Relaxed structures: Pm-3m BaSnO3(100) on I4/mcm Ba3TiS5(001)

4 cells of BaSnO3(100) on 1 of Ba3TiS5(001), with [001] along [100]; the film is strained by +2.2% and +2.2% in the plane and −1.0% along its normal. The learned potential PET-MAD placed the film on the substrate, for up to three pairs of terminations. DFT then relaxed up to 6 Å on each side of the interface, with the rest of the substrate held and the rest of the film rigid, and the same atoms of each slab alone.

The interface (38 Ba, 60 O, 30 S, 20 Sn and 6 Ti atoms), relaxed in r2SCAN+rVV10:
154
Lattice="8.4275 0 0 0 8.4275 0 0 0 56" pbc="T T F"
S 3.976 4.101 7.295
Ba 3.47 6.873 7.572
Ba 1.348 3.05 7.683
S 2.66 0.915 9.435
S 1.265 5.568 9.476
S 7.304 2.8 9.622
S 5.559 7.115 9.686
Ti 0.041 4.239 10.863
Ba 4.325 4.189 10.886
Ti 4.16 8.4 10.869
Ba 8.389 0.002 11.175
S 5.363 1.309 12.228
S 1.359 3.022 12.229
S 7.19 5.414 12.298
S 2.994 7.146 12.309
S 0 0 14.363
Ba 2.854 1.36 14.363
Ba 7.067 2.854 14.363
S 4.214 4.214 14.363
Ba 1.36 5.574 14.363
Ba 5.574 7.067 14.363
S 5.47 1.257 16.471
S 1.257 2.957 16.471
S 7.171 5.47 16.471
S 2.957 7.171 16.471
Ba 0 0 17.83
Ti 4.214 0 17.83
Ti 0 4.214 17.83
Ba 4.214 4.214 17.83
S 2.957 1.257 19.19
S 7.171 2.957 19.19
S 1.257 5.47 19.19
S 5.47 7.171 19.19
S 0 0 21.297
Ba 5.574 1.36 21.297
Ba 1.36 2.854 21.297
S 4.214 4.214 21.297
Ba 7.067 5.574 21.297
Ba 2.854 7.067 21.297
S 3.015 1.195 23.378
S 7.128 3.162 23.378
S 1.308 5.476 23.398
S 5.427 7.069 23.416
Ba 8.399 -0.001 24.457
Ba 4.208 4.119 24.557
Ti 8.409 4.353 24.845
Ti 4.283 8.407 24.841
S 5.707 1.28 25.863
S 1.236 2.884 25.977
S 7.564 5.834 26.293
S 2.962 7.254 26.319
S 4.19 3.254 27.899
Ba 1.7 5.208 28.196
Ba 2.004 1.078 28.288
O 1.647 3.194 30.035
O 1.777 7.377 30.045
O 8.245 1.047 30.232
Sn 4.145 3.253 30.227
O 3.84 0.996 30.33
O 8.208 5.323 30.309
Sn 8.109 3.177 30.416
O 3.853 5.392 30.405
Sn 4.017 7.4 30.39
Sn 8.109 7.403 30.386
O 6.073 7.414 30.526
O 6.143 3.188 30.688
Ba 1.878 1.111 32.337
O 3.838 3.186 32.264
Ba 1.863 5.291 32.332
Ba 6.045 1.075 32.383
O 8.338 3.178 32.407
Ba 6.07 5.326 32.391
O 3.865 7.438 32.401
O 8.271 7.429 32.388
O 6.065 3.206 34.35
O 3.977 1.109 34.392
O 8.166 1.096 34.42
O 1.876 3.204 34.437
Sn 3.96 3.205 34.381
Sn 8.19 3.2 34.416
O 3.975 5.301 34.381
O 8.169 5.308 34.406
O 1.859 7.419 34.448
Sn 3.954 7.417 34.416
O 6.07 7.416 34.387
Sn 8.19 7.419 34.416
Ba 1.861 1.097 36.439
Ba 6.075 1.097 36.439
O 3.968 3.204 36.439
O 8.182 3.204 36.439
Ba 1.861 5.311 36.439
Ba 6.075 5.311 36.439
O 3.968 7.418 36.439
O 8.182 7.418 36.439
O 3.968 1.097 38.479
O 8.182 1.097 38.479
O 1.861 3.204 38.479
Sn 3.968 3.204 38.479
O 6.075 3.204 38.479
Sn 8.182 3.204 38.479
O 3.968 5.311 38.479
O 8.182 5.311 38.479
O 1.861 7.418 38.479
Sn 3.968 7.418 38.479
O 6.075 7.418 38.479
Sn 8.182 7.418 38.479
Ba 1.861 1.097 40.52
Ba 6.075 1.097 40.52
O 3.968 3.204 40.52
O 8.182 3.204 40.52
Ba 1.861 5.311 40.52
Ba 6.075 5.311 40.52
O 3.968 7.418 40.52
O 8.182 7.418 40.52
O 3.968 1.097 42.561
O 8.182 1.097 42.561
O 1.861 3.204 42.561
Sn 3.968 3.204 42.561
O 6.075 3.204 42.561
Sn 8.182 3.204 42.561
O 3.968 5.311 42.561
O 8.182 5.311 42.561
O 1.861 7.418 42.561
Sn 3.968 7.418 42.561
O 6.075 7.418 42.561
Sn 8.182 7.418 42.561
Ba 1.858 1.093 44.564
Ba 6.072 1.093 44.564
O 3.967 3.204 44.601
O 8.181 3.204 44.601
Ba 1.858 5.307 44.564
Ba 6.072 5.307 44.564
O 3.967 7.418 44.601
O 8.181 7.418 44.601
O 3.969 1.095 46.622
O 8.182 1.095 46.622
O 1.861 3.202 46.622
Sn 3.967 3.202 46.647
O 6.075 3.202 46.622
Sn 8.181 3.202 46.647
O 3.969 5.309 46.622
O 8.182 5.309 46.622
O 1.861 7.416 46.622
Sn 3.967 7.416 46.647
O 6.075 7.416 46.622
Sn 8.181 7.416 46.647
Ba 1.863 1.096 48.502
Ba 6.076 1.096 48.502
Ba 1.863 5.309 48.502
Ba 6.076 5.309 48.502
O 3.964 3.202 48.664
O 8.178 3.202 48.664
O 3.964 7.416 48.664
O 8.178 7.416 48.664

The strained slab of Pm-3m BaSnO3(100) alone (20 Ba, 60 O and 20 Sn atoms), relaxed in r2SCAN+rVV10:
100
Lattice="8.4275 0 0 0 8.4275 0 0 0 32" pbc="T T F"
O 3.977 1.119 6.869
O 8.191 1.119 6.869
O 1.87 3.225 6.869
Sn 3.977 3.225 6.858
O 6.084 3.225 6.869
Sn 8.191 3.225 6.858
O 3.977 5.332 6.869
O 8.191 5.332 6.869
O 1.87 7.439 6.869
Sn 3.977 7.439 6.858
O 6.084 7.439 6.869
Sn 8.191 7.439 6.858
Ba 1.87 1.118 8.812
Ba 6.084 1.118 8.812
Ba 1.87 5.332 8.812
Ba 6.084 5.332 8.812
O 3.977 3.226 8.857
O 8.191 3.226 8.857
O 3.977 7.439 8.857
O 8.191 7.439 8.857
O 3.977 1.119 10.888
O 8.191 1.119 10.888
O 1.87 3.226 10.888
Sn 3.977 3.226 10.896
O 6.084 3.226 10.888
Sn 8.191 3.226 10.896
O 3.977 5.333 10.888
O 8.191 5.333 10.888
O 1.87 7.439 10.888
Sn 3.977 7.44 10.896
O 6.084 7.439 10.888
Sn 8.191 7.44 10.896
Ba 1.87 1.119 12.924
Ba 6.084 1.119 12.924
O 3.977 3.226 12.924
O 8.191 3.226 12.924
Ba 1.87 5.333 12.924
Ba 6.084 5.333 12.924
O 3.977 7.44 12.924
O 8.191 7.44 12.924
O 3.977 1.119 14.965
O 8.191 1.119 14.965
O 1.87 3.226 14.965
Sn 3.977 3.226 14.965
O 6.084 3.226 14.965
Sn 8.191 3.226 14.965
O 3.977 5.333 14.965
O 8.191 5.333 14.965
O 1.87 7.44 14.965
Sn 3.977 7.44 14.965
O 6.084 7.44 14.965
Sn 8.191 7.44 14.965
Ba 1.87 1.119 17.006
Ba 6.084 1.119 17.006
O 3.977 3.226 17.006
O 8.191 3.226 17.006
Ba 1.87 5.333 17.006
Ba 6.084 5.333 17.006
O 3.977 7.44 17.006
O 8.191 7.44 17.006
O 3.977 1.119 19.046
O 8.191 1.119 19.046
O 1.87 3.226 19.046
Sn 3.977 3.226 19.046
O 6.084 3.226 19.046
Sn 8.191 3.226 19.046
O 3.977 5.333 19.046
O 8.191 5.333 19.046
O 1.87 7.44 19.046
Sn 3.977 7.44 19.046
O 6.084 7.44 19.046
Sn 8.191 7.44 19.046
Ba 1.867 1.116 21.049
Ba 6.081 1.116 21.049
Ba 1.867 5.33 21.049
Ba 6.081 5.33 21.049
O 3.976 3.227 21.086
O 8.19 3.227 21.086
O 3.976 7.441 21.086
O 8.19 7.441 21.086
O 3.978 1.118 23.107
O 8.191 1.118 23.107
O 1.87 3.224 23.108
Sn 3.976 3.224 23.132
O 6.084 3.224 23.108
Sn 8.19 3.224 23.132
O 3.978 5.332 23.107
O 8.191 5.332 23.107
O 1.87 7.438 23.108
Sn 3.976 7.438 23.132
O 6.084 7.438 23.108
Sn 8.19 7.438 23.132
Ba 1.872 1.118 24.987
Ba 6.085 1.118 24.987
Ba 1.872 5.332 24.987
Ba 6.085 5.332 24.987
O 3.973 3.225 25.149
O 8.187 3.225 25.149
O 3.973 7.438 25.149
O 8.187 7.438 25.149

The interface (38 Ba, 60 O, 30 S, 20 Sn and 6 Ti atoms), relaxed in r2SCAN+rVV10:
154
Lattice="8.4275 0 0 0 8.4275 0 0 0 56" pbc="T T F"
S 3.976 4.101 7.258
Ba 3.47 6.873 7.534
Ba 1.348 3.05 7.646
S 2.66 0.915 9.398
S 1.265 5.568 9.439
S 7.304 2.8 9.585
S 5.559 7.115 9.649
Ti 0.041 4.239 10.825
Ba 4.325 4.189 10.849
Ti 4.16 8.4 10.832
Ba 8.389 0.002 11.138
S 5.363 1.309 12.19
S 1.359 3.022 12.192
S 7.19 5.414 12.261
S 2.994 7.146 12.272
S 0 0 14.326
Ba 2.854 1.36 14.326
Ba 7.067 2.854 14.326
S 4.214 4.214 14.326
Ba 1.36 5.574 14.326
Ba 5.574 7.067 14.326
S 5.47 1.257 16.433
S 1.257 2.957 16.433
S 7.171 5.47 16.433
S 2.957 7.171 16.433
Ba 0 0 17.793
Ti 4.214 0 17.793
Ti 0 4.214 17.793
Ba 4.214 4.214 17.793
S 2.957 1.257 19.152
S 7.171 2.957 19.152
S 1.257 5.47 19.152
S 5.47 7.171 19.152
S 0 0 21.26
Ba 5.574 1.36 21.26
Ba 1.36 2.854 21.26
S 4.214 4.214 21.26
Ba 7.067 5.574 21.26
Ba 2.854 7.067 21.26
S 7.163 3.034 23.313
S 5.38 7.145 23.319
S 3.002 1.339 23.372
S 1.395 5.311 23.479
Ba 8.348 0.013 24.468
Ba 4.401 4.189 24.627
Ti 4.202 0.017 24.741
Ti 8.386 4.19 24.821
S 5.571 1.221 25.98
S 7.289 5.713 25.999
S 2.648 7.489 26.105
S 0.818 2.719 26.352
S 4.121 4.254 27.764
Ba 1.485 5.395 27.85
Ba 3.078 1.482 27.887
O 2.077 1.166 30.333
O 1.769 5.476 30.393
O 6.124 1.166 30.475
Ba 8.136 3.267 30.546
O 6.295 5.454 30.533
Ba 4.194 3.395 30.642
Ba 4.199 7.402 30.559
Ba 8.183 7.542 30.611
Sn 1.988 1.196 32.39
O 8.302 1.195 32.398
O 1.939 3.308 32.406
Sn 1.93 5.418 32.432
O 4.051 5.436 32.42
O 1.962 7.523 32.444
O 4.064 1.181 32.54
Sn 6.157 1.192 32.481
O 6.216 3.303 32.516
Sn 6.212 5.418 32.518
O 6.179 7.523 32.534
O 8.295 5.428 32.594
O 1.931 1.21 34.484
O 6.221 1.206 34.51
Ba 4.049 3.306 34.539
Ba 8.309 3.286 34.528
O 2.01 5.403 34.496
O 6.116 5.404 34.522
Ba 4.047 7.517 34.529
Ba 8.309 7.542 34.541
Sn 1.964 1.199 36.538
O 4.071 1.199 36.538
Sn 6.178 1.199 36.538
O 8.285 1.199 36.538
O 1.964 3.306 36.538
O 6.178 3.306 36.538
Sn 1.964 5.413 36.538
O 4.071 5.413 36.538
Sn 6.178 5.413 36.538
O 8.285 5.413 36.538
O 1.964 7.519 36.538
O 6.178 7.519 36.538
O 1.964 1.199 38.578
O 6.178 1.199 38.578
Ba 4.071 3.306 38.578
Ba 8.285 3.306 38.578
O 1.964 5.413 38.578
O 6.178 5.413 38.578
Ba 4.071 7.519 38.578
Ba 8.285 7.519 38.578
Sn 1.964 1.199 40.619
O 4.071 1.199 40.619
Sn 6.178 1.199 40.619
O 8.285 1.199 40.619
O 1.964 3.306 40.619
O 6.178 3.306 40.619
Sn 1.964 5.413 40.619
O 4.071 5.413 40.619
Sn 6.178 5.413 40.619
O 8.285 5.413 40.619
O 1.964 7.519 40.619
O 6.178 7.519 40.619
O 1.964 1.199 42.66
O 6.178 1.199 42.66
Ba 4.071 3.306 42.66
Ba 8.285 3.306 42.66
O 1.964 5.413 42.66
O 6.178 5.413 42.66
Ba 4.071 7.519 42.66
Ba 8.285 7.519 42.66
Sn 1.964 1.197 44.692
O 4.072 1.198 44.695
Sn 6.178 1.197 44.692
O 8.286 1.198 44.695
O 1.967 3.304 44.694
O 6.181 3.304 44.694
Sn 1.964 5.411 44.692
O 4.072 5.412 44.695
Sn 6.178 5.411 44.692
O 8.286 5.412 44.695
O 1.967 7.518 44.694
O 6.181 7.518 44.694
O 1.963 1.198 46.729
O 6.177 1.198 46.729
O 1.963 5.412 46.729
O 6.177 5.412 46.729
Ba 4.069 3.302 46.786
Ba 8.283 3.302 46.786
Ba 4.069 7.516 46.786
Ba 8.283 7.516 46.786
Sn 1.963 1.198 48.735
O 4.071 1.196 48.727
Sn 6.177 1.198 48.735
O 8.285 1.196 48.727
O 1.967 3.305 48.727
O 6.181 3.305 48.727
Sn 1.963 5.412 48.735
O 4.071 5.41 48.727
Sn 6.177 5.412 48.735
O 8.285 5.41 48.727
O 1.967 7.519 48.727
O 6.181 7.519 48.727

The strained slab of Pm-3m BaSnO3(100) alone (20 Ba, 60 O and 20 Sn atoms), relaxed in r2SCAN+rVV10:
100
Lattice="8.4275 0 0 0 8.4275 0 0 0 32" pbc="T T F"
O 1.958 1.191 6.854
O 6.172 1.191 6.854
O 1.958 5.405 6.854
O 6.172 5.405 6.854
Ba 4.065 3.296 7.022
Ba 8.279 3.296 7.022
Ba 4.065 7.51 7.022
Ba 8.279 7.51 7.022
Sn 1.958 1.19 8.867
O 4.065 1.19 8.901
Sn 6.172 1.19 8.867
O 8.279 1.19 8.901
O 1.958 3.297 8.901
O 6.172 3.297 8.901
Sn 1.958 5.404 8.867
O 4.065 5.404 8.901
Sn 6.172 5.404 8.867
O 8.279 5.404 8.901
O 1.958 7.511 8.901
O 6.172 7.511 8.901
O 1.958 1.191 10.92
O 6.172 1.191 10.92
Ba 4.065 3.298 10.948
Ba 8.279 3.298 10.948
O 1.958 5.405 10.92
O 6.172 5.405 10.92
Ba 4.065 7.511 10.948
Ba 8.279 7.511 10.948
Sn 1.959 1.191 12.954
O 4.066 1.191 12.954
Sn 6.172 1.191 12.954
O 8.279 1.191 12.954
O 1.959 3.298 12.954
O 6.172 3.298 12.954
Sn 1.959 5.405 12.954
O 4.066 5.405 12.954
Sn 6.172 5.405 12.954
O 8.279 5.405 12.954
O 1.959 7.512 12.954
O 6.172 7.512 12.954
O 1.959 1.191 14.994
O 6.172 1.191 14.994
Ba 4.066 3.298 14.994
Ba 8.279 3.298 14.994
O 1.959 5.405 14.994
O 6.172 5.405 14.994
Ba 4.066 7.512 14.994
Ba 8.279 7.512 14.994
Sn 1.959 1.191 17.035
O 4.066 1.191 17.035
Sn 6.172 1.191 17.035
O 8.279 1.191 17.035
O 1.959 3.298 17.035
O 6.172 3.298 17.035
Sn 1.959 5.405 17.035
O 4.066 5.405 17.035
Sn 6.172 5.405 17.035
O 8.279 5.405 17.035
O 1.959 7.512 17.035
O 6.172 7.512 17.035
O 1.959 1.191 19.076
O 6.172 1.191 19.076
Ba 4.066 3.298 19.076
Ba 8.279 3.298 19.076
O 1.959 5.405 19.076
O 6.172 5.405 19.076
Ba 4.066 7.512 19.076
Ba 8.279 7.512 19.076
Sn 1.959 1.19 21.107
O 4.067 1.19 21.111
Sn 6.173 1.19 21.107
O 8.28 1.19 21.111
O 1.962 3.297 21.11
O 6.176 3.297 21.11
Sn 1.959 5.403 21.107
O 4.067 5.404 21.111
Sn 6.173 5.403 21.107
O 8.28 5.404 21.111
O 1.962 7.511 21.11
O 6.176 7.511 21.11
O 1.958 1.19 23.145
O 6.171 1.19 23.145
O 1.958 5.404 23.145
O 6.171 5.404 23.145
Ba 4.064 3.295 23.202
Ba 8.278 3.295 23.202
Ba 4.064 7.509 23.202
Ba 8.278 7.509 23.202
O 4.066 1.188 25.143
O 8.28 1.188 25.143
O 1.962 3.297 25.143
O 6.175 3.297 25.143
O 4.066 5.402 25.143
O 8.28 5.402 25.143
O 1.962 7.511 25.143
O 6.175 7.511 25.143
Sn 1.958 1.19 25.151
Sn 6.171 1.19 25.151
Sn 1.958 5.404 25.151
Sn 6.171 5.404 25.151
